Relaxed point defects in BaTb2Se4 (Pnma)

Each is one defect in a periodic cell, named by the atoms that it adds and removes. Nearby atoms may have rearranged, and its site needn't be the most stable one. Unless it was free, the lattice is the bulk crystal's, which may come from another functional.

Ba in place of one Se atom (Ba13Se47Tb24, charge +3, atomic moments summing to 0.3 μB), relaxed in r2SCAN:
84
Lattice="0 -12.6279 0 -12.8228 0 0 0 0 -15.1948" pbc="T T T"
Se -4.34 -11.576 -14.926
Se -4.831 -7.391 -14.793
Se -4.83 -3.134 -14.792
Ba -10.143 -11.578 -14.376
Se -1.285 -7.185 -14.064
Se -1.288 -3.34 -14.066
Se -0.849 -11.576 -13.884
Tb -6.719 -11.574 -13.738
Tb -7.429 -7.363 -13.657
Tb -7.429 -3.16 -13.656
Tb -11.993 -5.259 -13.508
Tb -12.37 -9.081 -13.4
Tb -12.376 -1.442 -13.404
Se -10.212 -7.43 -12.725
Se -10.213 -3.086 -12.725
Ba -3.334 -9.426 -12.573
Ba -3.486 -5.263 -12.597
Ba -3.335 -1.098 -12.573
Se -6.754 -9.5 -11.893
Se -6.801 -5.261 -11.875
Se -6.753 -1.022 -11.894
Se -0.326 -5.262 -10.875
Se -0.357 -9.474 -10.795
Se -0.357 -1.048 -10.796
Se -3.8 -11.576 -10.065
Ba -9.779 -9.458 -9.985
Se -3.798 -7.362 -10.021
Ba -9.772 -5.262 -10.039
Se -3.799 -3.161 -10.023
Ba -9.782 -1.065 -9.984
Tb -5.601 -9.466 -9.197
Tb -5.625 -5.262 -9.202
Tb -5.603 -1.058 -9.198
Tb -1.092 -11.575 -9.01
Tb -1.05 -7.332 -9.048
Tb -1.051 -3.19 -9.05
Se -7.519 -11.575 -8.776
Se -7.527 -7.372 -8.765
Se -7.529 -3.15 -8.766
Se -11.259 -11.575 -7.945
Se -11.236 -7.363 -7.937
Se -11.237 -3.16 -7.938
Se -1.638 -9.456 -7.165
Se -1.611 -5.261 -7.154
Se -1.637 -1.066 -7.165
Se -5.336 -9.46 -6.403
Se -5.35 -5.262 -6.407
Se -5.336 -1.064 -6.404
Tb -7.211 -11.576 -5.981
Tb -11.829 -9.476 -6.044
Tb -11.781 -5.262 -6.037
Tb -11.829 -1.047 -6.044
Tb -7.265 -7.355 -5.949
Tb -7.264 -3.168 -5.949
Se -9.06 -9.463 -5.161
Se -9.059 -1.059 -5.161
Ba -3.092 -11.576 -5.089
Ba -3.115 -7.354 -5.098
Se -9.056 -5.26 -5.06
Ba -3.114 -3.168 -5.098
Se -12.482 -7.375 -4.261
Se -12.481 -3.149 -4.262
Se -12.498 -11.575 -4.22
Se -6.067 -11.577 -3.29
Se -6.122 -7.358 -3.271
Se -6.122 -3.167 -3.271
Ba -9.455 -11.573 -2.776
Se -2.585 -9.459 -2.494
Ba -9.481 -7.379 -2.478
Se -2.655 -5.263 -2.457
Ba -9.482 -3.139 -2.477
Se -2.585 -1.067 -2.493
Tb -0.818 -7.323 -1.705
Tb -0.817 -3.206 -1.706
Tb -0.862 -11.578 -1.581
Tb -5.295 -9.425 -1.603
Tb -5.295 -1.099 -1.601
Tb -5.406 -5.262 -1.483
Se -11.722 -5.264 -1.124
Se -11.711 -9.465 -1.013
Se -11.711 -1.063 -1.014
Se -7.915 -9.612 -0.329
Se -8.045 -5.261 -0.346
Se -7.914 -0.912 -0.329

Tb in place of one Se atom (Ba12Se47Tb25, charge +1, atomic moments summing to 1.5 μB), relaxed in r2SCAN:
84
Lattice="0 -12.6279 0 -12.8228 0 0 0 0 -15.1948" pbc="T T T"
Tb -10.21 -11.585 -14.89
Se -4.634 -11.58 -14.838
Se -4.85 -7.386 -14.799
Se -4.849 -3.139 -14.8
Se -0.947 -11.577 -13.977
Se -1.194 -7.28 -14.049
Se -1.199 -3.25 -14.049
Tb -7.474 -7.363 -13.663
Tb -7.474 -3.161 -13.661
Tb -7.109 -11.575 -13.521
Tb -12.026 -5.263 -13.517
Tb -12.173 -9.262 -13.378
Tb -12.177 -1.27 -13.376
Ba -3.318 -9.456 -12.656
Se -10.198 -7.332 -12.669
Ba -3.405 -5.268 -12.669
Se -10.199 -3.192 -12.667
Ba -3.318 -1.074 -12.657
Se -6.759 -5.263 -11.896
Se -6.699 -9.389 -11.846
Se -6.701 -1.133 -11.845
Se -0.341 -5.263 -10.862
Se -0.336 -9.482 -10.786
Se -0.341 -1.044 -10.786
Se -3.773 -11.578 -10.071
Ba -9.73 -9.473 -10.093
Se -3.769 -7.354 -10.051
Ba -9.751 -5.262 -10.058
Se -3.769 -3.173 -10.054
Ba -9.731 -1.047 -10.089
Tb -5.556 -9.453 -9.208
Tb -5.605 -5.263 -9.233
Tb -5.556 -1.075 -9.209
Tb -1.038 -7.339 -9.063
Tb -1.038 -3.187 -9.061
Tb -1.063 -11.575 -9.027
Se -7.477 -11.576 -8.795
Se -7.503 -7.37 -8.748
Se -7.503 -3.155 -8.749
Se -11.222 -11.576 -7.972
Se -11.219 -7.362 -7.958
Se -11.219 -3.163 -7.959
Se -1.634 -9.457 -7.162
Se -1.633 -1.066 -7.162
Se -1.6 -5.264 -7.147
Se -5.306 -9.464 -6.399
Se -5.3 -5.264 -6.417
Se -5.305 -1.064 -6.4
Tb -11.815 -9.466 -6.085
Tb -11.815 -1.06 -6.086
Tb -7.187 -11.578 -6.01
Tb -11.775 -5.262 -6.044
Tb -7.219 -7.345 -5.941
Tb -7.219 -3.18 -5.941
Se -9.039 -9.447 -5.222
Se -9.039 -1.08 -5.222
Ba -3.081 -11.576 -5.054
Se -9.038 -5.262 -5.079
Ba -3.082 -3.165 -5.051
Ba -3.084 -7.36 -5.049
Se -12.491 -11.578 -4.278
Se -12.476 -7.383 -4.269
Se -12.475 -3.142 -4.267
Se -6.083 -11.578 -3.306
Se -6.109 -7.384 -3.265
Se -6.108 -3.148 -3.266
Ba -9.432 -11.576 -2.897
Ba -9.479 -7.381 -2.484
Ba -9.48 -3.138 -2.484
Se -2.628 -1.065 -2.451
Se -2.63 -9.467 -2.444
Se -2.64 -5.266 -2.434
Tb -0.808 -7.358 -1.651
Tb -0.835 -11.582 -1.619
Tb -0.81 -3.181 -1.647
Tb -5.38 -9.484 -1.51
Tb -5.404 -5.264 -1.495
Tb -5.378 -1.045 -1.512
Se -11.696 -9.492 -1.077
Se -11.711 -5.266 -1.142
Se -11.696 -1.039 -1.08
Se -8.043 -5.261 -0.375
Se -8.04 -9.609 -0.331
Se -8.04 -0.92 -0.335

Tb in place of one Se atom (Ba12Se47Tb25, charge +3), loosely relaxed in r2SCAN:
84
Lattice="0 -12.6279 0 -12.8228 0 0 0 0 -15.1948" pbc="T T T"
Tb -10.16 -11.576 -15.007
Se -4.585 -11.578 -14.83
Se -4.866 -7.401 -14.803
Se -4.866 -3.127 -14.804
Se -0.942 -11.579 -13.973
Se -1.158 -7.309 -14.038
Se -1.156 -3.217 -14.039
Tb -7.463 -7.349 -13.635
Tb -7.463 -3.181 -13.632
Tb -6.984 -11.579 -13.532
Tb -11.993 -5.262 -13.503
Tb -12.198 -9.273 -13.336
Tb -12.195 -1.253 -13.337
Se -10.2 -7.387 -12.677
Ba -3.404 -5.264 -12.671
Se -10.2 -3.141 -12.674
Ba -3.32 -9.438 -12.627
Ba -3.318 -1.089 -12.626
Se -6.698 -9.414 -11.853
Se -6.76 -5.265 -11.885
Se -6.694 -1.114 -11.854
Se -0.327 -5.264 -10.875
Se -0.319 -9.486 -10.781
Se -0.32 -1.041 -10.783
Se -3.772 -11.576 -10.089
Se -3.76 -7.353 -10.058
Se -3.759 -3.176 -10.058
Ba -9.723 -9.468 -10.02
Ba -9.748 -5.263 -10.036
Ba -9.721 -1.059 -10.017
Tb -5.537 -9.453 -9.198
Tb -5.583 -5.264 -9.216
Tb -5.535 -1.075 -9.202
Tb -1.037 -7.327 -9.058
Tb -1.037 -3.199 -9.059
Tb -1.079 -11.578 -9.022
Se -7.463 -11.578 -8.811
Se -7.49 -7.369 -8.76
Se -7.489 -3.158 -8.76
Se -11.242 -11.577 -7.961
Se -11.22 -7.362 -7.947
Se -11.222 -3.164 -7.946
Se -1.646 -9.458 -7.18
Se -1.644 -1.069 -7.178
Se -1.604 -5.262 -7.147
Se -5.314 -9.461 -6.394
Se -5.309 -5.263 -6.401
Se -5.315 -1.067 -6.396
Tb -11.841 -9.467 -6.081
Tb -11.841 -1.059 -6.081
Tb -7.184 -11.577 -6.038
Tb -7.231 -7.342 -5.953
Tb -11.782 -5.264 -6.034
Tb -7.232 -3.184 -5.951
Se -9.053 -9.439 -5.27
Se -9.053 -1.087 -5.27
Ba -3.095 -11.579 -5.086
Ba -3.095 -7.361 -5.08
Se -9.048 -5.264 -5.073
Ba -3.095 -3.162 -5.08
Se -12.525 -11.576 -4.261
Se -12.481 -7.391 -4.246
Se -12.479 -3.136 -4.245
Se -6.093 -11.578 -3.302
Se -6.137 -7.389 -3.254
Se -6.137 -3.14 -3.251
Ba -9.433 -11.576 -3.029
Se -2.63 -9.452 -2.452
Ba -9.477 -7.382 -2.506
Ba -9.476 -3.14 -2.506
Se -2.659 -5.263 -2.43
Se -2.63 -1.077 -2.45
Tb -0.832 -7.317 -1.672
Tb -0.829 -3.21 -1.672
Tb -0.912 -11.579 -1.629
Tb -5.356 -9.468 -1.546
Tb -5.438 -5.264 -1.487
Tb -5.356 -1.059 -1.545
Se -11.666 -9.54 -1.059
Se -11.72 -5.265 -1.14
Se -11.663 -0.988 -1.06
Se -8.052 -9.667 -0.291
Se -8.069 -5.263 -0.349
Se -8.051 -0.863 -0.286

Tb in place of one Se atom (Ba12Se47Tb25, charge +5), loosely relaxed in r2SCAN:
84
Lattice="0 -12.6279 0 -12.8228 0 0 0 0 -15.1948" pbc="T T T"
Se -4.775 -11.577 -14.852
Se -4.768 -7.353 -14.857
Se -4.767 -3.174 -14.856
Se -1.099 -11.575 -14.025
Se -1.086 -7.39 -13.932
Se -1.087 -3.137 -13.931
Tb -7.409 -11.576 -13.731
Tb -7.392 -7.356 -13.704
Tb -7.392 -3.169 -13.705
Tb -11.986 -9.481 -13.608
Tb -11.988 -1.044 -13.611
Tb -11.994 -5.262 -13.546
Se -10.165 -11.579 -12.807
Ba -3.353 -9.467 -12.753
Se -10.162 -7.356 -12.833
Se -10.162 -3.17 -12.834
Ba -3.351 -1.06 -12.753
Ba -3.333 -5.266 -12.718
Se -6.741 -9.493 -11.905
Se -6.706 -5.261 -11.918
Se -6.741 -1.031 -11.904
Se -0.243 -5.263 -10.86
Se -0.223 -9.575 -10.836
Se -0.228 -0.952 -10.839
Ba -9.691 -9.35 -10.38
Ba -9.692 -1.176 -10.378
Ba -9.72 -5.264 -10.181
Se -3.977 -11.577 -10.127
Se -3.76 -7.39 -10.074
Se -3.761 -3.137 -10.074
Tb -1.383 -11.577 -9.263
Tb -5.627 -9.333 -9.313
Tb -5.583 -5.263 -9.298
Tb -5.628 -1.192 -9.314
Tb -1.011 -7.374 -9.17
Tb -1.012 -3.153 -9.171
Se -7.54 -7.341 -8.787
Se -7.54 -3.185 -8.787
Se -8.021 -11.577 -8.523
Se -11.18 -7.488 -7.944
Se -11.181 -3.039 -7.942
Se -1.584 -5.263 -7.282
Se -1.54 -9.525 -7.237
Se -1.542 -1.002 -7.237
Tb -10.095 -11.575 -6.655
Se -5.274 -9.438 -6.507
Se -5.33 -5.264 -6.472
Se -5.27 -1.086 -6.508
Tb -11.76 -5.265 -6.215
Tb -7.227 -7.297 -5.972
Tb -7.224 -3.229 -5.974
Tb -6.841 -11.579 -5.824
Tb -12.072 -8.986 -5.787
Tb -12.075 -1.536 -5.789
Se -9.113 -9.531 -5.21
Se -9.11 -0.992 -5.212
Ba -3.018 -11.577 -5.106
Ba -3.139 -7.322 -5.092
Se -9.066 -5.259 -5.125
Ba -3.141 -3.206 -5.094
Se -12.253 -11.576 -4.707
Se -12.626 -7.034 -4.17
Se -12.626 -3.493 -4.172
Se -6.16 -7.4 -3.335
Se -6.16 -3.128 -3.335
Se -6.086 -11.578 -3.238
Se -2.61 -9.49 -2.58
Se -2.61 -1.036 -2.583
Se -2.721 -5.262 -2.466
Ba -9.469 -11.575 -2.363
Ba -9.524 -7.328 -2.401
Ba -9.523 -3.196 -2.401
Tb -0.887 -11.578 -1.577
Tb -5.438 -5.264 -1.568
Tb -5.352 -9.438 -1.515
Tb -0.969 -7.35 -1.53
Tb -0.967 -3.175 -1.53
Tb -5.352 -1.089 -1.515
Se -11.804 -9.477 -1.266
Se -11.802 -1.049 -1.268
Se -11.822 -5.262 -1.142
Se -7.994 -9.457 -0.4
Se -8.033 -5.262 -0.377
Se -7.993 -1.067 -0.401

Tb in place of one Se atom (Ba12Se47Tb25, charge -1), relaxed in r2SCAN:
84
Lattice="0 -12.6279 0 -12.8228 0 0 0 0 -15.1948" pbc="T T T"
Se -4.85 -3.163 -14.874
Se -4.85 -11.579 -14.834
Se -4.849 -7.406 -14.788
Se -1.113 -11.574 -14.012
Se -1.082 -7.385 -14.03
Se -1.093 -3.161 -14.027
Tb -7.521 -11.614 -13.776
Tb -7.509 -3.231 -13.813
Tb -7.456 -7.439 -13.635
Tb -11.972 -5.279 -13.58
Tb -12.008 -1.043 -13.577
Tb -11.982 -9.482 -13.543
Ba -3.311 -5.282 -12.826
Ba -3.371 -1.07 -12.757
Se -10.205 -11.583 -12.67
Ba -3.316 -9.469 -12.698
Se -10.179 -7.384 -12.675
Se -10.205 -3.156 -12.738
Se -6.758 -1.169 -12.119
Se -6.766 -5.246 -11.926
Se -6.728 -9.631 -11.749
Se -0.32 -9.471 -10.896
Se -0.221 -5.297 -10.914
Se -0.341 -1.048 -10.906
Se -3.601 -3.278 -10.272
Se -3.71 -7.206 -10.164
Tb -6.645 -12.076 -10.112
Ba -9.704 -5.226 -10.124
Ba -9.926 -1.103 -10.109
Se -3.879 -11.54 -9.989
Ba -9.75 -9.463 -10.029
Tb -5.59 -5.113 -9.318
Tb -0.958 -3.245 -9.163
Tb -1.072 -11.554 -9.128
Tb -5.444 -9.112 -9.136
Tb -1.009 -7.358 -9.121
Se -7.503 -7.236 -8.778
Se -7.165 -2.697 -8.805
Tb -4.453 -1.317 -8.517
Se -11.241 -11.592 -7.995
Se -11.21 -7.356 -7.978
Se -11.181 -3.158 -7.962
Se -1.763 -1.084 -7.291
Se -1.669 -9.457 -7.235
Se -1.618 -5.258 -7.221
Se -5.323 -5.192 -6.485
Se -5.352 -9.434 -6.38
Tb -7.308 -11.51 -6.081
Tb -11.849 -9.47 -6.102
Tb -11.826 -5.277 -6.076
Tb -11.859 -1.043 -6.09
Tb -7.26 -7.308 -5.958
Tb -7.264 -3.107 -5.984
Se -5.337 -0.99 -5.968
Se -9.092 -9.445 -5.181
Se -9.072 -5.228 -5.152
Se -9.117 -1.006 -5.201
Ba -3.115 -7.337 -5.08
Ba -3.103 -11.507 -4.997
Ba -3.082 -3.187 -4.99
Se -12.574 -11.576 -4.323
Se -12.546 -7.376 -4.311
Se -12.56 -3.148 -4.318
Se -6.215 -11.513 -3.321
Se -6.124 -7.374 -3.319
Se -6.186 -3.215 -3.282
Ba -9.526 -11.566 -2.546
Ba -9.526 -7.384 -2.539
Ba -9.535 -3.169 -2.547
Se -2.677 -9.459 -2.439
Se -2.672 -5.287 -2.43
Se -2.68 -1.046 -2.441
Tb -0.859 -11.577 -1.627
Tb -0.841 -7.383 -1.645
Tb -0.855 -3.158 -1.641
Tb -5.46 -1.04 -1.577
Tb -5.446 -9.481 -1.516
Tb -5.434 -5.293 -1.524
Se -11.751 -9.486 -1.174
Se -11.752 -5.266 -1.201
Se -11.762 -1.052 -1.193
Se -8.099 -1.072 -0.477
Se -8.08 -9.461 -0.385
Se -8.073 -5.36 -0.399

Tb in place of one Se atom (Ba12Se47Tb25, charge +2, atomic moments summing to 1.8 μB), relaxed in r2SCAN:
84
Lattice="0 -12.6279 0 -12.8228 0 0 0 0 -15.1948" pbc="T T T"
Tb -10.323 -11.59 -14.802
Se -4.582 -11.578 -14.844
Se -4.854 -7.397 -14.797
Se -4.855 -3.128 -14.796
Se -1.234 -7.244 -14.077
Se -1.237 -3.288 -14.08
Se -0.77 -11.58 -13.963
Tb -7.46 -7.363 -13.655
Tb -7.461 -3.161 -13.654
Tb -7.058 -11.573 -13.581
Tb -12.015 -5.267 -13.528
Tb -12.205 -9.135 -13.39
Tb -12.211 -1.4 -13.384
Se -10.187 -7.326 -12.651
Ba -3.44 -5.266 -12.656
Se -10.189 -3.203 -12.652
Ba -3.312 -9.457 -12.646
Ba -3.313 -1.072 -12.647
Se -6.764 -5.261 -11.884
Se -6.726 -9.422 -11.847
Se -6.729 -1.099 -11.849
Se -0.337 -5.263 -10.88
Se -0.297 -9.491 -10.802
Se -0.301 -1.036 -10.801
Se -3.763 -11.577 -10.087
Se -3.763 -7.362 -10.061
Se -3.763 -3.164 -10.063
Ba -9.715 -9.446 -10.025
Ba -9.743 -5.262 -10.03
Ba -9.717 -1.078 -10.026
Tb -5.546 -9.457 -9.211
Tb -5.589 -5.262 -9.224
Tb -5.547 -1.069 -9.213
Tb -1.032 -7.337 -9.073
Tb -1.034 -3.189 -9.071
Tb -1.06 -11.577 -9.029
Se -7.473 -11.576 -8.797
Se -7.487 -7.369 -8.751
Se -7.489 -3.155 -8.751
Se -11.22 -11.577 -7.975
Se -11.218 -7.367 -7.956
Se -11.22 -3.159 -7.956
Se -1.628 -9.461 -7.18
Se -1.602 -5.263 -7.167
Se -1.628 -1.064 -7.179
Se -5.306 -9.468 -6.404
Se -5.302 -5.263 -6.41
Se -5.307 -1.058 -6.405
Tb -11.817 -9.471 -6.079
Tb -11.817 -1.055 -6.078
Tb -7.188 -11.576 -6.009
Tb -11.78 -5.263 -6.048
Tb -7.22 -7.347 -5.941
Tb -7.221 -3.177 -5.939
Se -9.042 -9.45 -5.219
Se -9.042 -1.073 -5.213
Ba -3.08 -11.577 -5.06
Ba -3.09 -7.364 -5.07
Se -9.043 -5.262 -5.086
Ba -3.089 -3.161 -5.07
Se -12.491 -11.576 -4.265
Se -12.484 -7.383 -4.278
Se -12.484 -3.145 -4.278
Se -6.091 -11.578 -3.296
Se -6.123 -7.381 -3.258
Se -6.122 -3.148 -3.258
Ba -9.421 -11.567 -2.877
Ba -9.481 -7.377 -2.489
Se -2.653 -5.268 -2.452
Ba -9.482 -3.141 -2.488
Se -2.638 -9.466 -2.444
Se -2.636 -1.065 -2.448
Tb -0.815 -7.353 -1.682
Tb -0.818 -3.188 -1.681
Tb -0.845 -11.582 -1.623
Tb -5.38 -9.474 -1.525
Tb -5.409 -5.264 -1.492
Tb -5.378 -1.054 -1.526
Se -11.695 -9.488 -1.075
Se -11.716 -5.266 -1.148
Se -11.7 -1.048 -1.075
Se -8.049 -5.261 -0.36
Se -8.07 -9.625 -0.304
Se -8.07 -0.897 -0.308

Tb in place of one Se atom (Ba12Se47Tb25, charge +4, atomic moments summing to 0.5 μB), loosely relaxed in r2SCAN:
84
Lattice="0 -12.6279 0 -12.8228 0 0 0 0 -15.1948" pbc="T T T"
Tb -10.219 -11.575 -14.971
Se -4.489 -11.579 -14.854
Se -4.877 -7.413 -14.799
Se -4.876 -3.116 -14.799
Se -1.212 -7.257 -14.063
Se -1.21 -3.269 -14.064
Se -0.776 -11.578 -13.947
Tb -6.88 -11.578 -13.584
Tb -7.457 -7.345 -13.626
Tb -7.457 -3.183 -13.626
Tb -11.974 -5.262 -13.502
Tb -12.255 -9.135 -13.366
Tb -12.253 -1.389 -13.367
Se -10.198 -7.396 -12.669
Ba -3.449 -5.265 -12.651
Se -10.198 -3.131 -12.668
Ba -3.314 -9.436 -12.608
Ba -3.313 -1.092 -12.607
Se -6.733 -9.44 -11.855
Se -6.772 -5.263 -11.872
Se -6.728 -1.089 -11.856
Se -0.323 -5.264 -10.888
Se -0.289 -9.493 -10.801
Se -0.289 -1.034 -10.802
Se -3.767 -11.577 -10.098
Se -3.761 -7.359 -10.06
Se -3.76 -3.17 -10.06
Ba -9.744 -5.264 -10.017
Ba -9.723 -9.437 -9.938
Ba -9.72 -1.089 -9.939
Tb -5.535 -9.456 -9.2
Tb -5.572 -5.264 -9.202
Tb -5.534 -1.071 -9.202
Tb -1.035 -7.328 -9.068
Tb -1.034 -3.198 -9.068
Tb -1.076 -11.578 -9.027
Se -7.465 -11.578 -8.81
Se -7.479 -7.365 -8.757
Se -7.479 -3.162 -8.758
Se -11.245 -11.577 -7.956
Se -11.227 -7.355 -7.935
Se -11.227 -3.171 -7.935
Se -1.646 -9.459 -7.195
Se -1.602 -5.263 -7.164
Se -1.644 -1.068 -7.193
Se -5.316 -9.461 -6.399
Se -5.31 -5.264 -6.394
Se -5.317 -1.068 -6.4
Tb -11.85 -9.471 -6.078
Tb -11.848 -1.056 -6.077
Tb -7.178 -11.578 -6.039
Tb -11.787 -5.264 -6.028
Tb -7.233 -7.342 -5.949
Tb -7.233 -3.186 -5.949
Se -9.057 -9.445 -5.278
Se -9.055 -1.082 -5.276
Ba -3.096 -11.579 -5.098
Ba -3.1 -7.362 -5.101
Se -9.052 -5.263 -5.076
Ba -3.099 -3.163 -5.1
Se -12.484 -7.396 -4.25
Se -12.525 -11.577 -4.244
Se -12.482 -3.131 -4.25
Se -6.096 -11.579 -3.296
Se -6.143 -7.389 -3.248
Se -6.144 -3.14 -3.247
Ba -9.427 -11.576 -3.028
Se -2.622 -9.452 -2.457
Ba -9.473 -7.375 -2.514
Ba -9.473 -3.146 -2.513
Se -2.622 -1.078 -2.454
Se -2.674 -5.265 -2.444
Tb -0.841 -7.299 -1.705
Tb -0.84 -3.23 -1.706
Tb -0.917 -11.579 -1.63
Tb -5.345 -9.463 -1.561
Tb -5.346 -1.064 -1.56
Tb -5.448 -5.264 -1.482
Se -11.651 -9.527 -1.051
Se -11.722 -5.265 -1.136
Se -11.649 -1.001 -1.051
Se -8.073 -9.698 -0.259
Se -8.075 -5.263 -0.34
Se -8.073 -0.83 -0.255
